Relaxed crystal structures

Zr2B (P42/mnm), relaxed in r2SCAN:
{"group": "P4_2/mnm", "cell": {"a": 5.663, "c": 3.547}, "sites": [["B", "2a", 0, 0, 0], ["Zr", "4f", 0.2975, 0.2975, 0]]}
